Relaxed surfaces of LaRh6Si4 (P-6m2)

Miller indices refer to the conventional cell with roughly a = 7.0 Å, c = 3.8 Å. A slab's termination, or an adsorbate's site, needn't be the most stable one. Unless it was free, the lattice is the bulk crystal's, which may come from another functional.

A (20-21) slab (5 La, 30 Rh and 20 Si atoms), relaxed in r2SCAN with the first 14 atoms held:
55
Lattice="7.0093 0 0 3.5047 9.7499 0 0 0 26.6828" pbc="T T F"
Si 3.505 6.715 11.737
Rh 7.009 5.996 12.642
Si 7.009 8.49 12.57
Rh 2.111 0.734 13.128
Rh 4.898 0.734 13.128
Rh 3.505 3.231 13.053
La 7.009 2.985 13.362
Rh 4.915 7.737 13.517
Rh 9.104 7.737 13.517
Si 2.145 5.249 13.58
Si 4.864 5.249 13.58
Si 3.505 9.7 14.113
Si 3.505 1.725 14.945
Rh 7.009 8.981 15.017
Rh 7.009 0.041 8.043
Si 7.009 2.53 8.038
Rh 7.009 7.129 8.382
Rh 5.624 4.525 8.453
Rh 8.395 4.525 8.453
La 3.505 6.699 8.482
Si 5.701 9.092 8.784
Si 8.318 9.092 8.784
Rh 2.068 1.787 8.932
Rh 4.941 1.787 8.932
Si 3.505 3.701 9.261
Si 7.009 5.538 10.17
Rh 7.009 3.075 10.379
Rh 3.505 0.209 10.716
Rh 5.586 7.5 10.727
Rh 8.433 7.5 10.727
La 3.505 9.748 10.94
Si 2.165 2.265 11.23
Si 4.844 2.265 11.23
Rh 2.107 4.762 11.162
Rh 4.902 4.762 11.162
Rh 3.505 6.208 15.41
Rh 2.125 3.722 15.479
Rh 4.885 3.722 15.479
La 7.009 6.002 15.721
Rh 1.414 0.973 15.855
Rh 5.595 0.973 15.855
Si 4.87 8.253 15.989
Si 9.148 8.253 15.989
Si 7.009 2.939 16.465
Rh 3.505 2.19 17.418
Si 3.505 4.744 17.359
Rh 3.505 9.258 17.776
Rh 4.932 6.743 17.873
Rh 9.087 6.743 17.873
Rh 5.616 3.954 18.127
Rh 8.403 3.954 18.127
Si 1.316 1.556 18.218
Si 5.694 1.556 18.218
La 7.009 9.004 18.216
Si 7.009 5.804 18.712

A (10-11) slab (4 La, 24 Rh and 16 Si atoms), relaxed in r2SCAN with the first 16 atoms held:
44
Lattice="7.0093 0 0 3.5047 7.1695 0 0 0 28.473" pbc="T T F"
Si 2.145 4.093 12.216
Si 4.864 4.093 12.216
Si 3.505 0.317 12.337
Rh 4.915 6.462 12.98
Rh 9.104 6.462 12.98
Rh 2.111 2.013 13.524
Rh 4.898 2.013 13.524
Si 7.009 0.948 14.193
Rh 3.505 4.394 14.28
La 7.009 4.06 14.49
Rh 7.009 7.139 14.808
Si 4.864 6.123 15.446
Si 9.154 6.123 15.446
Si 3.505 2.347 15.567
Rh 1.41 1.323 16.21
Rh 5.599 1.323 16.21
Rh 3.505 0.477 8
La 3.505 7.002 8.135
Rh 7.009 3.001 8.426
Si 2.152 2.131 8.955
Si 4.857 2.131 8.955
Si 7.009 5.413 9.124
Rh 4.941 4.42 9.835
Rh 9.078 4.42 9.835
Rh 5.58 7.137 10.262
Rh 8.438 7.137 10.262
Rh 3.505 2.327 11.04
Si 3.505 6.04 10.988
La 7.009 2.027 11.219
Rh 7.009 5.131 11.608
Rh 2.128 4.054 16.731
Rh 4.881 4.054 16.731
Si 7.009 2.927 17.418
Rh 3.505 6.452 17.516
La 7.009 6.138 17.714
Rh 3.505 1.981 18.053
Si 1.376 1.003 18.72
Si 5.634 1.003 18.72
Si 3.505 4.437 18.883
Rh 5.614 3.326 19.282
Rh 8.405 3.326 19.282
Rh 5.026 6.063 19.88
Rh 8.993 6.063 19.88
Si 7.009 4.867 20.435

A (10-10) slab (4 La, 24 Rh and 16 Si atoms), relaxed in r2SCAN with the first 14 atoms held:
44
Lattice="7.0093 0 0 0 7.6297 0 0 0 27.7805" pbc="T T F"
Si 1.36 1.907 12.652
Si 5.65 1.907 12.652
Si 1.36 5.722 12.652
Si 5.65 5.722 12.652
Rh 0 0 13.495
Rh 0 3.815 13.495
La 3.505 0 13.89
La 3.505 3.815 13.89
Rh 1.393 1.907 15.109
Rh 5.616 1.907 15.109
Rh 1.393 5.722 15.109
Rh 5.616 5.722 15.109
Si 0 0 15.914
Si 0 3.815 15.914
La 0 0 8.09
Rh 2.072 1.847 9.113
Rh 4.937 1.847 9.113
Rh 2.072 5.782 9.113
Rh 4.937 5.782 9.113
Si 3.505 0 9.742
Si 3.505 3.815 9.731
Si 0 1.997 10.284
Si 0 5.633 10.284
Rh 1.406 0 11.085
Rh 5.603 0 11.085
Rh 1.435 3.815 11.074
Rh 5.574 3.815 11.074
Rh 3.505 1.899 11.461
Rh 3.505 5.731 11.461
Si 3.505 1.907 16.36
Si 3.505 5.723 16.36
Rh 2.078 0 17.089
Rh 4.931 0 17.089
Rh 2.085 3.815 17.094
Rh 4.924 3.815 17.094
Rh 0 1.911 17.613
Rh 0 5.718 17.613
Si 2.173 1.863 18.692
Si 4.836 1.863 18.692
Si 2.173 5.767 18.692
Si 4.836 5.767 18.692
Rh 3.505 0 19.476
Rh 3.505 3.815 19.452
La 0 3.815 19.786

A (11-21) slab (4 La, 24 Rh and 16 Si atoms), relaxed in r2SCAN with the first 19 atoms held:
44
Lattice="7.9802 0 0 -1.2547 7.881 0 0 0 25.2142" pbc="T T F"
Rh 4.59 1.623 10.653
Si 0.851 4.813 10.653
Rh 1.808 7.098 10.905
Si 6.443 5.642 11.654
Rh 4.559 7.22 11.679
Rh 0.585 0.077 11.943
Si 6.726 1.647 11.943
La 3.647 4.274 11.943
Si 2.735 1.298 12.232
Rh 0.881 2.91 12.208
Rh 0.569 5.647 12.982
Rh 6.414 3.76 13.234
Si 2.675 6.95 13.234
Rh 4.886 1.354 13.486
Si 0.287 7.779 14.235
Rh 7.637 1.476 14.26
Rh 2.409 2.214 14.524
Si 0.569 3.784 14.524
La 5.471 6.411 14.524
Rh 4.874 1.538 7.979
Si 6.863 2.801 8.213
Rh 1.544 7.349 8.219
Rh 0.111 4.892 8.478
Si 4.621 3.599 9.06
Rh 2.762 5.072 9.123
La 1.874 2.063 9.177
Si 3.669 7.387 9.331
Rh 5.482 5.816 9.489
Si -0.407 7.02 9.547
Rh 7.06 0.783 9.578
Rh 6.737 3.51 10.468
Rh 2.69 5.056 14.733
Si 4.605 3.386 14.791
Rh 2.393 7.85 15.645
Si 5.797 1.228 15.863
Rh 0.291 5.94 15.938
Rh 6.762 3.459 16.057
Si 3.401 2.144 16.703
Rh 1.523 3.598 16.795
Rh 4.279 4.308 16.93
Si 2.52 5.878 16.971
La 0.62 0.754 17.134
Rh 4.642 7.102 17.237
Si 6.354 5.477 17.288

A (30-31) slab (6 La, 36 Rh and 24 Si atoms), relaxed in r2SCAN with the first 27 atoms held:
66
Lattice="7.0093 0 0 3.5047 12.9547 0 0 0 26.165" pbc="T T F"
Rh 3.505 0.185 11.046
Si 2.145 2.265 11.195
Si 4.864 2.265 11.195
La 0 0 11.395
Si 7.009 8.636 11.395
Rh 5.616 10.698 11.578
Rh 8.403 10.698 11.578
Rh 7.009 6.198 11.923
Rh 4.915 8.07 12.463
Rh 9.104 8.07 12.463
Si 3.505 10.109 12.689
Rh 3.505 3.555 12.833
Si 2.145 5.635 12.982
Si 4.864 5.635 12.982
La 7.009 3.37 13.183
Si 7.009 12.007 13.183
Rh 2.111 1.114 13.366
Rh 4.898 1.114 13.366
Rh 7.009 9.568 13.71
Rh 4.915 11.44 14.251
Rh 9.104 11.44 14.251
Si 7.009 0.524 14.477
Rh 3.505 6.925 14.621
Si 4.864 9.006 14.77
Si 9.154 9.006 14.77
Si 3.505 2.422 14.97
La 7.009 6.74 14.97
Si 7.009 1.919 8.021
La 3.505 6.007 7.991
Rh 1.416 3.961 8.113
Rh 5.593 3.961 8.113
Rh 3.505 12.421 8.488
Rh 2.055 1.348 9.02
Rh 4.955 1.348 9.02
Si 3.505 3.253 9.042
Rh 7.009 9.855 9.337
Si 5.705 11.887 9.358
Si 8.313 11.887 9.358
Si 7.009 5.348 9.508
La 3.505 9.592 9.561
Rh 5.592 7.32 9.759
Rh 8.427 7.32 9.759
Rh 7.009 2.906 10.223
Rh 2.1 4.711 10.697
Rh 4.91 4.711 10.697
Si 3.505 6.745 10.92
Rh 2.121 4.487 15.113
Rh 4.888 4.487 15.113
Rh 7.009 12.898 15.562
Rh 1.414 1.852 15.96
Rh 5.595 1.852 15.96
Si 7.009 3.867 16.248
Rh 3.505 10.302 16.363
Si 4.844 12.429 16.533
Si 9.174 12.429 16.533
Si 3.505 5.776 16.807
Rh 4.941 7.853 16.923
Rh 9.078 7.853 16.923
La 7.009 10.102 16.878
Rh 3.505 3.305 17.276
Rh 5.62 5.152 17.69
Rh 8.399 5.152 17.69
Si 7.009 7.075 17.951
Rh 7.009 0.839 18.09
Si 1.386 2.792 18.183
Si 5.623 2.792 18.183
